Relaxed surfaces of GaTe3In2 (P-3m1)

Miller indices refer to the conventional cell with roughly a = 4.2 Å, c = 26.2 Å. A slab's termination, or an adsorbate's site, needn't be the most stable one. Unless it was free, the lattice is the bulk crystal's, which may come from another functional.

A (0001) slab (2 Ga, 4 In and 6 Te atoms), relaxed in r2SCAN+rVV10 with the first 6 atoms held:
12
Lattice="4.2362 0 0 -2.1181 3.6687 0 0 0 37.1583" pbc="T T F"
Te 0 2.446 11.935
Te 0 0 15.363
In 0 2.446 16.785
In 0 2.446 19.558
Te 2.118 1.223 20.98
Te 0 2.446 24.371
Te 2.118 1.223 7.173
Ga 0 0 8.342
Ga 0 0 10.762
In 2.118 1.223 25.793
In 2.118 1.223 28.565
Te 0 0 29.985
